Relaxed structures from a DFT study of these cases:
- the etch reaction ZnO(s) + 2 CH3OH(g) → Zn(OCH3)2(g) + H2O(g) of bulk ZnO (P63mc)
- a top Zn atom (originally bonded to 3 O) carrying 1 OCH3 (the surface has 1 H on its O atoms) on bare wurtzite ZnO(10-10)
- a top Zn atom (originally bonded to 3 O) carrying 2 OCH3 (the surface has 2 H on its O atoms) on bare wurtzite ZnO(10-10)
- the reaction Zn* + 2 CH3OH(g) → Zn vacancy holding 2 H + Zn(OCH3)2(g) at a top Zn atom (originally bonded to 3 O) on bare wurtzite ZnO(10-10)
- the reaction Zn(OCH3)2* + 2 H* (on O) → Zn vacancy holding 2 H + Zn(OCH3)2(g) at a top Zn atom (originally bonded to 3 O) on bare wurtzite ZnO(10-10)
- the reaction Zn(OCH3)* + CH3OH(g) → Zn(OCH3)2* + H* (on O) at a top Zn atom (originally bonded to 3 O) on bare wurtzite ZnO(10-10)

They can include metastable forms and reference structures, such as a clean host or a free molecule. Learned potentials proposed many of the starting structures, and made any amorphous part.

A slab (C2H8O66Zn64), relaxed in r2SCAN+rVV10 with the first 64 atoms held:
140
Lattice="12.232 0 0 -5.4269 10.9622 0 0 0 30" pbc="T T F"
O 2.527 0.332 6
O 8.643 0.332 6
O 4.228 3.072 6
O 10.344 3.072 6
O -0.187 5.813 6
O 5.929 5.813 6
O 1.514 8.554 6
O 7.63 8.554 6
Zn 0.992 1.289 6.344
Zn 7.108 1.289 6.344
Zn 2.693 4.03 6.344
Zn 8.809 4.03 6.344
Zn -1.722 6.77 6.344
Zn 4.394 6.77 6.344
Zn -0.02 9.511 6.344
Zn 6.096 9.511 6.344
Zn 3.892 1.382 6.815
Zn 10.008 1.382 6.815
Zn -0.522 4.123 6.815
Zn 5.593 4.123 6.815
Zn 1.179 6.863 6.815
Zn 7.295 6.863 6.815
Zn -3.236 9.604 6.815
Zn 2.88 9.604 6.815
O 5.562 0.35 6.964
O 11.678 0.35 6.964
O 1.147 3.091 6.964
O 7.263 3.091 6.964
O 2.848 5.832 6.964
O 8.964 5.832 6.964
O -1.566 8.572 6.964
O 4.55 8.572 6.964
O 3.349 1.715 8.765
O 9.465 1.715 8.765
O -1.066 4.455 8.765
O 5.05 4.455 8.765
O 0.635 7.196 8.765
O 6.751 7.196 8.765
O -3.779 9.936 8.765
O 2.336 9.936 8.765
Zn 6.102 0.01 8.878
Zn 12.218 0.01 8.878
Zn 1.687 2.75 8.878
Zn 7.803 2.75 8.878
Zn 3.389 5.491 8.878
Zn 9.505 5.491 8.878
Zn -1.026 8.231 8.878
Zn 5.09 8.231 8.878
Zn 3.021 0.02 9.675
Zn 9.136 0.02 9.675
Zn 4.722 2.76 9.675
Zn 10.838 2.76 9.675
Zn 0.307 5.501 9.675
Zn 6.423 5.501 9.675
Zn 2.008 8.242 9.675
Zn 8.124 8.242 9.675
O 0.285 1.722 9.758
O 6.401 1.722 9.758
O 1.986 4.463 9.758
O 8.102 4.463 9.758
O -2.428 7.203 9.758
O 3.688 7.203 9.758
O -0.727 9.944 9.758
O 5.389 9.944 9.758
O 7.592 8.588 11.505
O 2.511 0.339 11.56
O 8.575 0.379 11.55
Zn 0.832 1.362 11.642
Zn 6.885 1.409 11.647
O 4.227 3.054 11.629
O 10.311 3.099 11.564
Zn 2.547 4.099 11.638
Zn 8.628 4.12 11.612
O -0.202 5.811 11.569
O 5.897 5.822 11.556
Zn -1.868 6.864 11.602
Zn 4.232 6.88 11.636
O 1.467 8.57 11.558
Zn -0.204 9.637 11.641
Zn 5.93 9.622 11.642
Zn 9.995 1.374 12.425
Zn -0.488 4.089 12.428
Zn 1.208 6.853 12.432
Zn 7.293 6.904 12.429
Zn 2.849 9.631 12.439
O 11.651 0.365 12.546
Zn 5.579 4.17 12.535
O 8.965 5.827 12.51
O -1.563 8.538 12.529
O 4.511 8.597 12.516
Zn -3.256 9.58 12.477
O 5.56 0.345 12.589
Zn 3.854 1.332 12.571
O 1.166 3.064 12.571
O 7.253 3.118 12.563
O 2.866 5.808 12.551
O 6.827 7.273 14.24
O 9.425 1.749 14.35
Zn 9.485 5.535 14.33
O -3.819 9.848 14.272
Zn 7.714 2.696 14.427
O -1.096 4.481 14.361
O 0.625 7.186 14.353
Zn 5.137 8.247 14.42
Zn -1.005 8.329 14.402
O 2.308 9.966 14.356
O 3.353 1.565 14.511
Zn 1.731 2.666 14.523
O 5.161 4.496 14.498
Zn 3.428 5.482 14.49
Zn -5.394 10.935 14.49
Zn 6.029 0.034 14.564
Zn -1.211 2.637 14.904
Zn 0.535 5.354 14.895
Zn 2.197 8.147 14.937
Zn 3.883 10.88 14.948
Zn 4.818 2.667 15.038
O 0.295 1.692 15.308
O 2.058 4.404 15.278
O 8.102 4.486 15.312
O -2.42 7.191 15.322
O 3.75 7.197 15.268
O 5.411 9.928 15.301
O 6.402 1.74 15.378
Zn 6.402 5.74 15.366
O -0.701 9.9 15.369
Zn -2.445 10.694 15.414
Zn 7.957 8.321 15.585
H 8.317 4.408 16.249
H -2.178 7.066 16.247
O 7.086 6.849 16.816
O -3.421 9.65 16.817
H 5.283 7.635 17.528
H -1.678 9.118 17.827
C 6.26 7.292 17.888
C -2.759 9.237 17.993
H 6.742 8.126 18.407
H -3.161 8.279 18.351
H 6.101 6.483 18.61
H -2.895 9.97 18.797

A slab (C2H8O66Zn64), relaxed in r2SCAN+rVV10 with the first 64 atoms held:
140
Lattice="12.232 0 0 -5.4269 10.9622 0 0 0 30" pbc="T T F"
O 2.527 0.332 6
O 8.643 0.332 6
O 4.228 3.072 6
O 10.344 3.072 6
O -0.187 5.813 6
O 5.929 5.813 6
O 1.514 8.554 6
O 7.63 8.554 6
Zn 0.992 1.289 6.344
Zn 7.108 1.289 6.344
Zn 2.693 4.03 6.344
Zn 8.809 4.03 6.344
Zn -1.722 6.77 6.344
Zn 4.394 6.77 6.344
Zn -0.02 9.511 6.344
Zn 6.096 9.511 6.344
Zn 3.892 1.382 6.815
Zn 10.008 1.382 6.815
Zn -0.522 4.123 6.815
Zn 5.593 4.123 6.815
Zn 1.179 6.863 6.815
Zn 7.295 6.863 6.815
Zn -3.236 9.604 6.815
Zn 2.88 9.604 6.815
O 5.562 0.35 6.964
O 11.678 0.35 6.964
O 1.147 3.091 6.964
O 7.263 3.091 6.964
O 2.848 5.832 6.964
O 8.964 5.832 6.964
O -1.566 8.572 6.964
O 4.55 8.572 6.964
O 3.349 1.715 8.765
O 9.465 1.715 8.765
O -1.066 4.455 8.765
O 5.05 4.455 8.765
O 0.635 7.196 8.765
O 6.751 7.196 8.765
O -3.779 9.936 8.765
O 2.336 9.936 8.765
Zn 6.102 0.01 8.878
Zn 12.218 0.01 8.878
Zn 1.687 2.75 8.878
Zn 7.803 2.75 8.878
Zn 3.389 5.491 8.878
Zn 9.505 5.491 8.878
Zn -1.026 8.231 8.878
Zn 5.09 8.231 8.878
Zn 3.021 0.02 9.675
Zn 9.136 0.02 9.675
Zn 4.722 2.76 9.675
Zn 10.838 2.76 9.675
Zn 0.307 5.501 9.675
Zn 6.423 5.501 9.675
Zn 2.008 8.242 9.675
Zn 8.124 8.242 9.675
O 0.285 1.722 9.758
O 6.401 1.722 9.758
O 1.986 4.463 9.758
O 8.102 4.463 9.758
O -2.428 7.203 9.758
O 3.688 7.203 9.758
O -0.727 9.944 9.758
O 5.389 9.944 9.758
O 7.581 8.573 11.502
O 2.499 0.349 11.559
O 8.568 0.365 11.55
Zn 0.814 1.377 11.638
Zn 6.894 1.423 11.647
O 4.239 3.08 11.628
O 10.306 3.098 11.56
Zn 2.559 4.123 11.64
Zn 8.609 4.12 11.639
O -0.193 5.824 11.569
O 5.908 5.816 11.556
Zn -1.872 6.854 11.601
Zn 4.25 6.869 11.641
O 1.47 8.567 11.565
Zn -0.195 9.62 11.617
Zn 5.919 9.603 11.641
Zn 9.965 1.391 12.443
Zn -0.508 4.1 12.432
Zn 1.216 6.847 12.435
Zn -3.282 9.583 12.443
Zn 2.878 9.614 12.425
O 11.632 0.363 12.522
Zn 3.842 1.372 12.53
O 8.997 5.828 12.514
Zn 7.313 6.88 12.454
O -1.573 8.561 12.522
O 4.52 8.58 12.544
O 5.527 0.337 12.562
O 1.167 3.08 12.55
O 7.26 3.083 12.589
Zn 5.62 4.176 12.574
O 2.871 5.822 12.575
O 6.841 7.265 14.247
O -3.822 9.843 14.254
Zn 6.119 0.108 14.426
O 9.424 1.722 14.363
O -1.071 4.483 14.352
Zn 9.41 5.436 14.392
O 0.591 7.219 14.37
Zn -1.101 8.216 14.351
O 2.301 9.956 14.352
Zn 6.793 10.932 14.432
O 3.361 1.614 14.49
Zn 1.707 2.725 14.49
O 5.184 4.525 14.512
Zn 3.479 5.49 14.525
Zn 5.164 8.191 14.468
Zn 7.746 2.804 14.567
Zn -1.235 2.649 14.936
Zn 0.533 5.368 14.899
Zn 2.203 8.13 14.903
Zn 4.855 2.722 15.035
Zn 3.894 10.864 14.953
O 0.307 1.682 15.268
O 2.065 4.431 15.282
O -2.471 7.209 15.334
O 3.73 7.213 15.309
O -0.744 9.932 15.298
O 5.423 9.91 15.315
Zn -2.622 10.913 15.348
O 6.384 1.708 15.377
O 8.137 4.467 15.358
Zn 6.661 5.681 15.425
Zn 7.946 8.382 15.611
H -0.605 9.783 16.241
H -2.269 7.033 16.26
O 7.056 7.053 16.826
O -3.261 9.805 16.807
H 5.153 7.588 17.495
C 6.158 7.369 17.877
H -4.795 10.709 17.895
C -3.787 10.297 18.028
H 2.276 0.127 18.44
H 6.507 8.242 18.435
H 6.088 6.527 18.577
H -3.837 9.491 18.767

A slab (C2H8O66Zn64), relaxed in r2SCAN+rVV10 with the first 64 atoms held:
140
Lattice="12.232 0 0 -5.4269 10.9622 0 0 0 30" pbc="T T F"
O 2.527 0.332 6
O 8.643 0.332 6
O 4.228 3.072 6
O 10.344 3.072 6
O -0.187 5.813 6
O 5.929 5.813 6
O 1.514 8.554 6
O 7.63 8.554 6
Zn 0.992 1.289 6.344
Zn 7.108 1.289 6.344
Zn 2.693 4.03 6.344
Zn 8.809 4.03 6.344
Zn -1.722 6.77 6.344
Zn 4.394 6.77 6.344
Zn -0.02 9.511 6.344
Zn 6.096 9.511 6.344
Zn 3.892 1.382 6.815
Zn 10.008 1.382 6.815
Zn -0.522 4.123 6.815
Zn 5.593 4.123 6.815
Zn 1.179 6.863 6.815
Zn 7.295 6.863 6.815
Zn -3.236 9.604 6.815
Zn 2.88 9.604 6.815
O 5.562 0.35 6.964
O 11.678 0.35 6.964
O 1.147 3.091 6.964
O 7.263 3.091 6.964
O 2.848 5.832 6.964
O 8.964 5.832 6.964
O -1.566 8.572 6.964
O 4.55 8.572 6.964
O 3.349 1.715 8.765
O 9.465 1.715 8.765
O -1.066 4.455 8.765
O 5.05 4.455 8.765
O 0.635 7.196 8.765
O 6.751 7.196 8.765
O -3.779 9.936 8.765
O 2.336 9.936 8.765
Zn 6.102 0.01 8.878
Zn 12.218 0.01 8.878
Zn 1.687 2.75 8.878
Zn 7.803 2.75 8.878
Zn 3.389 5.491 8.878
Zn 9.505 5.491 8.878
Zn -1.026 8.231 8.878
Zn 5.09 8.231 8.878
Zn 3.021 0.02 9.675
Zn 9.136 0.02 9.675
Zn 4.722 2.76 9.675
Zn 10.838 2.76 9.675
Zn 0.307 5.501 9.675
Zn 6.423 5.501 9.675
Zn 2.008 8.242 9.675
Zn 8.124 8.242 9.675
O 0.285 1.722 9.758
O 6.401 1.722 9.758
O 1.986 4.463 9.758
O 8.102 4.463 9.758
O -2.428 7.203 9.758
O 3.688 7.203 9.758
O -0.727 9.944 9.758
O 5.389 9.944 9.758
O 8.555 0.34 11.535
O 10.297 3.13 11.532
O 7.598 8.553 11.538
O 2.506 0.327 11.576
Zn 0.867 1.416 11.595
O 4.185 3.047 11.59
Zn 2.536 4.145 11.642
Zn 8.603 4.142 11.643
O -0.189 5.798 11.584
O 5.912 5.857 11.573
Zn -1.868 6.824 11.62
O 1.527 8.59 11.58
Zn 5.899 9.533 11.59
Zn -0.155 9.622 11.634
Zn 6.886 1.398 11.659
Zn 4.237 6.911 11.667
O 11.613 0.366 12.319
Zn 9.941 1.415 12.372
Zn 1.205 6.867 12.44
Zn -3.163 9.527 12.357
O 1.158 3.084 12.541
O 7.22 3.107 12.544
Zn -0.53 4.081 12.486
Zn 5.554 4.15 12.457
Zn 7.31 6.891 12.539
O -1.517 8.52 12.53
Zn 2.882 9.653 12.537
O 5.551 0.327 12.606
Zn 3.868 1.344 12.553
O 2.872 5.836 12.566
O 8.984 5.828 12.567
O 4.551 8.602 12.639
Zn 6.771 10.908 14.062
O 9.413 1.72 14.223
O -3.838 9.773 14.227
O 0.67 7.279 14.338
O -1.083 4.355 14.397
O 5.034 4.459 14.39
O 6.869 7.27 14.399
O 3.271 1.656 14.455
Zn 7.747 2.746 14.483
Zn 1.664 2.811 14.48
Zn 9.453 5.415 14.454
Zn 3.369 5.52 14.537
Zn -1.021 8.344 14.451
H -4.168 8.901 14.537
O 2.367 10.012 14.48
Zn 5.219 8.25 14.58
Zn 0.584 10.957 14.586
Zn 4.836 2.641 14.983
Zn 0.353 5.493 14.978
Zn 6.587 5.489 14.954
Zn 2.247 8.163 14.965
O 0.288 1.586 15.097
Zn 9.314 0.05 15.169
Zn 10.857 2.615 15.177
O 8.084 4.438 15.333
O 1.917 4.514 15.292
O 3.785 7.222 15.344
O -0.887 9.994 15.349
O 6.392 1.709 15.351
O -1.96 6.914 15.405
O 5.546 10.053 15.365
Zn -2.54 10.918 15.421
H -2.481 7.212 16.155
Zn 12.045 0.36 16.606
O 10.396 1.41 16.834
O -3.814 10.77 16.979
H -4.121 8.706 17.159
H 8.829 2.435 17.705
H -2.542 9.317 17.724
C -3.613 9.538 17.669
C 9.725 1.883 18.001
H 9.426 1.045 18.637
H 10.37 2.548 18.583
H -4.002 9.6 18.69

A slab (C2H8O66Zn64), relaxed in r2SCAN+rVV10 with the first 64 atoms held:
140
Lattice="12.232 0 0 -5.4269 10.9622 0 0 0 30" pbc="T T F"
O 2.527 0.332 6
O 8.643 0.332 6
O 4.228 3.072 6
O 10.344 3.072 6
O -0.187 5.813 6
O 5.929 5.813 6
O 1.514 8.554 6
O 7.63 8.554 6
Zn 0.992 1.289 6.344
Zn 7.108 1.289 6.344
Zn 2.693 4.03 6.344
Zn 8.809 4.03 6.344
Zn -1.722 6.77 6.344
Zn 4.394 6.77 6.344
Zn -0.02 9.511 6.344
Zn 6.096 9.511 6.344
Zn 3.892 1.382 6.815
Zn 10.008 1.382 6.815
Zn -0.522 4.123 6.815
Zn 5.593 4.123 6.815
Zn 1.179 6.863 6.815
Zn 7.295 6.863 6.815
Zn -3.236 9.604 6.815
Zn 2.88 9.604 6.815
O 5.562 0.35 6.964
O 11.678 0.35 6.964
O 1.147 3.091 6.964
O 7.263 3.091 6.964
O 2.848 5.832 6.964
O 8.964 5.832 6.964
O -1.566 8.572 6.964
O 4.55 8.572 6.964
O 3.349 1.715 8.765
O 9.465 1.715 8.765
O -1.066 4.455 8.765
O 5.05 4.455 8.765
O 0.635 7.196 8.765
O 6.751 7.196 8.765
O -3.779 9.936 8.765
O 2.336 9.936 8.765
Zn 6.102 0.01 8.878
Zn 12.218 0.01 8.878
Zn 1.687 2.75 8.878
Zn 7.803 2.75 8.878
Zn 3.389 5.491 8.878
Zn 9.505 5.491 8.878
Zn -1.026 8.231 8.878
Zn 5.09 8.231 8.878
Zn 3.021 0.02 9.675
Zn 9.136 0.02 9.675
Zn 4.722 2.76 9.675
Zn 10.838 2.76 9.675
Zn 0.307 5.501 9.675
Zn 6.423 5.501 9.675
Zn 2.008 8.242 9.675
Zn 8.124 8.242 9.675
O 0.285 1.722 9.758
O 6.401 1.722 9.758
O 1.986 4.463 9.758
O 8.102 4.463 9.758
O -2.428 7.203 9.758
O 3.688 7.203 9.758
O -0.727 9.944 9.758
O 5.389 9.944 9.758
O 8.554 0.34 11.535
O 10.297 3.13 11.532
O 7.598 8.553 11.538
O 2.506 0.328 11.576
Zn 0.867 1.416 11.595
O 4.184 3.046 11.59
Zn 2.535 4.144 11.643
Zn 8.603 4.141 11.643
O -0.189 5.798 11.584
O 5.912 5.857 11.572
Zn -1.868 6.824 11.62
O 1.527 8.59 11.581
Zn 5.899 9.534 11.59
Zn -0.154 9.622 11.633
Zn 6.886 1.397 11.659
Zn 4.236 6.911 11.667
O 11.613 0.367 12.32
Zn 9.941 1.415 12.372
Zn 1.204 6.867 12.441
Zn -3.162 9.527 12.356
O 1.157 3.083 12.542
O 7.22 3.106 12.544
Zn -0.531 4.081 12.487
Zn 5.554 4.149 12.456
Zn 7.31 6.891 12.538
O -1.516 8.52 12.529
Zn 2.882 9.654 12.538
O 5.551 0.327 12.606
Zn 3.868 1.344 12.553
O 2.872 5.835 12.566
O 8.984 5.827 12.566
O 4.55 8.603 12.638
Zn 6.77 10.91 14.063
O 9.414 1.719 14.223
O -3.838 9.776 14.224
O 0.67 7.278 14.34
O -1.083 4.354 14.399
O 5.035 4.459 14.388
O 6.868 7.27 14.397
O 3.272 1.656 14.456
Zn 7.748 2.747 14.482
Zn 1.665 2.81 14.48
Zn 9.453 5.416 14.455
Zn 3.37 5.519 14.537
Zn -1.021 8.344 14.45
H -4.166 8.904 14.536
O 2.367 10.012 14.482
Zn 5.219 8.251 14.578
Zn 0.584 10.956 14.587
Zn 4.838 2.641 14.982
Zn 0.356 5.491 14.977
Zn 6.587 5.491 14.952
Zn 2.247 8.163 14.965
O 0.29 1.585 15.102
Zn 9.313 0.051 15.176
Zn 10.858 2.612 15.177
O 8.083 4.439 15.333
O 1.919 4.513 15.293
O 3.786 7.222 15.343
O -0.888 9.994 15.348
O 6.394 1.709 15.351
O -1.966 6.918 15.402
O 5.546 10.052 15.364
Zn -2.54 10.918 15.421
H -2.494 7.22 16.146
Zn 12.044 0.355 16.607
O 10.39 1.401 16.833
O -3.817 10.757 16.977
H -4.16 8.699 17.151
H 8.813 2.406 17.71
H -2.554 9.273 17.678
C -3.623 9.516 17.653
C 9.729 1.885 18.002
H 10.368 2.582 18.553
H 9.464 1.056 18.665
H -3.983 9.578 18.684

A slab (C2H8O66Zn64), relaxed in r2SCAN+rVV10 with the first 64 atoms held:
140
Lattice="12.232 0 0 -5.4269 10.9622 0 0 0 30" pbc="T T F"
O 2.527 0.332 6
O 8.643 0.332 6
O 4.228 3.072 6
O 10.344 3.072 6
O -0.187 5.813 6
O 5.929 5.813 6
O 1.514 8.554 6
O 7.63 8.554 6
Zn 0.992 1.289 6.344
Zn 7.108 1.289 6.344
Zn 2.693 4.03 6.344
Zn 8.809 4.03 6.344
Zn -1.722 6.77 6.344
Zn 4.394 6.77 6.344
Zn -0.02 9.511 6.344
Zn 6.096 9.511 6.344
Zn 3.892 1.382 6.815
Zn 10.008 1.382 6.815
Zn -0.522 4.123 6.815
Zn 5.593 4.123 6.815
Zn 1.179 6.863 6.815
Zn 7.295 6.863 6.815
Zn -3.236 9.604 6.815
Zn 2.88 9.604 6.815
O 5.562 0.35 6.964
O 11.678 0.35 6.964
O 1.147 3.091 6.964
O 7.263 3.091 6.964
O 2.848 5.832 6.964
O 8.964 5.832 6.964
O -1.566 8.572 6.964
O 4.55 8.572 6.964
O 3.349 1.715 8.765
O 9.465 1.715 8.765
O -1.066 4.455 8.765
O 5.05 4.455 8.765
O 0.635 7.196 8.765
O 6.751 7.196 8.765
O -3.779 9.936 8.765
O 2.336 9.936 8.765
Zn 6.102 0.01 8.878
Zn 12.218 0.01 8.878
Zn 1.687 2.75 8.878
Zn 7.803 2.75 8.878
Zn 3.389 5.491 8.878
Zn 9.505 5.491 8.878
Zn -1.026 8.231 8.878
Zn 5.09 8.231 8.878
Zn 3.021 0.02 9.675
Zn 9.136 0.02 9.675
Zn 4.722 2.76 9.675
Zn 10.838 2.76 9.675
Zn 0.307 5.501 9.675
Zn 6.423 5.501 9.675
Zn 2.008 8.242 9.675
Zn 8.124 8.242 9.675
O 0.285 1.722 9.758
O 6.401 1.722 9.758
O 1.986 4.463 9.758
O 8.102 4.463 9.758
O -2.428 7.203 9.758
O 3.688 7.203 9.758
O -0.727 9.944 9.758
O 5.389 9.944 9.758
O 5.87 5.81 11.528
O 7.595 8.597 11.527
O 2.505 0.314 11.594
O 8.615 0.382 11.563
Zn 0.829 1.378 11.636
Zn 6.923 1.401 11.647
O 4.235 3.105 11.597
O 10.32 3.079 11.554
Zn 2.539 4.129 11.639
Zn 8.643 4.093 11.613
O -0.201 5.807 11.569
Zn -1.854 6.864 11.602
Zn 4.218 6.874 11.636
O 1.45 8.57 11.563
Zn -0.221 9.629 11.643
Zn 5.906 9.613 11.638
Zn 7.305 6.849 12.34
Zn 1.196 6.846 12.442
Zn 2.841 9.637 12.43
Zn 3.889 1.389 12.459
Zn 10.04 1.392 12.5
O 1.168 3.076 12.536
Zn -0.516 4.076 12.48
Zn 5.605 4.176 12.544
O 8.979 5.822 12.486
O 4.495 8.591 12.511
Zn -3.305 9.583 12.531
O 5.557 0.344 12.579
O 11.695 0.33 12.553
O 7.257 3.105 12.565
O 2.86 5.821 12.572
O -1.608 8.559 12.552
O 6.758 7.176 14.132
O -1.083 4.479 14.338
Zn 9.495 5.484 14.319
O 3.341 1.72 14.384
O 9.475 1.722 14.366
Zn 7.784 2.691 14.447
O 0.616 7.198 14.366
Zn 5.109 8.204 14.404
Zn -1.011 8.29 14.403
O 2.322 9.943 14.363
Zn 6.079 0.019 14.543
Zn 12.194 0.049 14.508
Zn 1.631 2.743 14.494
O 5.163 4.526 14.492
Zn 3.425 5.483 14.515
O -3.81 9.848 14.478
Zn 0.489 5.357 14.941
Zn 2.199 8.127 14.948
Zn 3.91 10.876 14.943
Zn 4.869 2.706 14.998
Zn -2.285 10.881 14.994
O 0.242 1.743 15.292
O 6.404 1.725 15.34
O 2.041 4.436 15.302
O 8.107 4.482 15.296
O 3.745 7.193 15.309
Zn 7.927 8.175 15.339
O -0.738 9.914 15.346
O 5.429 9.878 15.292
Zn -1.34 2.748 15.446
Zn 6.501 5.672 15.379
O -2.448 7.202 15.353
H 8.681 4.167 16.103
H -1.202 6.194 16.708
C -1.999 6.947 16.705
O 7.092 7.029 16.72
O 9.87 3.589 16.821
H -1.618 7.876 17.14
H -2.827 6.559 17.299
H 5.417 8.045 17.448
H 9.708 3.072 17.613
C 6.305 7.513 17.803
H 5.985 6.676 18.432
H 6.898 8.194 18.421

A slab (C2H8O66Zn64), relaxed in r2SCAN+rVV10 with the first 64 atoms held:
140
Lattice="12.232 0 0 -5.4269 10.9622 0 0 0 30" pbc="T T F"
O 2.527 0.332 6
O 8.643 0.332 6
O 4.228 3.072 6
O 10.344 3.072 6
O -0.187 5.813 6
O 5.929 5.813 6
O 1.514 8.554 6
O 7.63 8.554 6
Zn 0.992 1.289 6.344
Zn 7.108 1.289 6.344
Zn 2.693 4.03 6.344
Zn 8.809 4.03 6.344
Zn -1.722 6.77 6.344
Zn 4.394 6.77 6.344
Zn -0.02 9.511 6.344
Zn 6.096 9.511 6.344
Zn 3.892 1.382 6.815
Zn 10.008 1.382 6.815
Zn -0.522 4.123 6.815
Zn 5.593 4.123 6.815
Zn 1.179 6.863 6.815
Zn 7.295 6.863 6.815
Zn -3.236 9.604 6.815
Zn 2.88 9.604 6.815
O 5.562 0.35 6.964
O 11.678 0.35 6.964
O 1.147 3.091 6.964
O 7.263 3.091 6.964
O 2.848 5.832 6.964
O 8.964 5.832 6.964
O -1.566 8.572 6.964
O 4.55 8.572 6.964
O 3.349 1.715 8.765
O 9.465 1.715 8.765
O -1.066 4.455 8.765
O 5.05 4.455 8.765
O 0.635 7.196 8.765
O 6.751 7.196 8.765
O -3.779 9.936 8.765
O 2.336 9.936 8.765
Zn 6.102 0.01 8.878
Zn 12.218 0.01 8.878
Zn 1.687 2.75 8.878
Zn 7.803 2.75 8.878
Zn 3.389 5.491 8.878
Zn 9.505 5.491 8.878
Zn -1.026 8.231 8.878
Zn 5.09 8.231 8.878
Zn 3.021 0.02 9.675
Zn 9.136 0.02 9.675
Zn 4.722 2.76 9.675
Zn 10.838 2.76 9.675
Zn 0.307 5.501 9.675
Zn 6.423 5.501 9.675
Zn 2.008 8.242 9.675
Zn 8.124 8.242 9.675
O 0.285 1.722 9.758
O 6.401 1.722 9.758
O 1.986 4.463 9.758
O 8.102 4.463 9.758
O -2.428 7.203 9.758
O 3.688 7.203 9.758
O -0.727 9.944 9.758
O 5.389 9.944 9.758
O 5.87 5.811 11.528
O 7.595 8.597 11.527
O 2.505 0.314 11.594
O 8.615 0.382 11.563
Zn 0.829 1.378 11.636
Zn 6.923 1.401 11.647
O 4.235 3.105 11.597
O 10.32 3.079 11.554
Zn 2.539 4.13 11.639
Zn 8.643 4.094 11.613
O -0.201 5.808 11.569
Zn -1.853 6.865 11.603
Zn 4.218 6.874 11.636
O 1.451 8.57 11.563
Zn -0.22 9.629 11.643
Zn 5.907 9.613 11.638
Zn 7.305 6.85 12.341
Zn 1.196 6.846 12.443
Zn 2.842 9.636 12.431
Zn 3.889 1.389 12.459
Zn 10.04 1.392 12.5
O 1.168 3.076 12.536
Zn -0.516 4.076 12.48
Zn 5.605 4.176 12.544
O 8.98 5.822 12.487
O 4.495 8.591 12.511
Zn -3.305 9.583 12.531
O 5.557 0.345 12.579
O 11.695 0.331 12.553
O 7.257 3.106 12.564
O 2.86 5.821 12.572
O -1.608 8.559 12.552
O 6.758 7.177 14.132
O -1.083 4.479 14.338
Zn 9.496 5.484 14.319
O 3.34 1.72 14.384
O 9.475 1.722 14.367
Zn 7.784 2.692 14.447
O 0.616 7.199 14.367
Zn 5.109 8.205 14.404
Zn -1.011 8.291 14.403
O 2.323 9.943 14.364
Zn 6.079 0.019 14.543
Zn 12.194 0.049 14.509
Zn 1.63 2.744 14.494
O 5.163 4.526 14.491
Zn 3.426 5.483 14.515
O -3.81 9.849 14.478
Zn 0.489 5.358 14.942
Zn 2.199 8.127 14.948
Zn 3.909 10.876 14.945
Zn 4.868 2.706 14.998
Zn -2.285 10.882 14.995
O 0.242 1.743 15.293
O 6.404 1.725 15.34
O 2.041 4.436 15.303
O 8.108 4.483 15.297
O 3.745 7.193 15.31
Zn 7.926 8.176 15.339
O -0.738 9.915 15.347
O 5.429 9.879 15.293
Zn -1.341 2.748 15.447
Zn 6.501 5.672 15.379
O -2.448 7.202 15.353
H 8.682 4.166 16.103
H -1.193 6.205 16.707
C -1.999 6.949 16.705
O 7.092 7.029 16.72
O 9.87 3.59 16.821
H -1.628 7.88 17.143
H -2.823 6.55 17.296
H 5.402 8.015 17.452
H 9.707 3.074 17.613
C 6.306 7.508 17.805
H 6.013 6.672 18.447
H 6.889 8.212 18.407
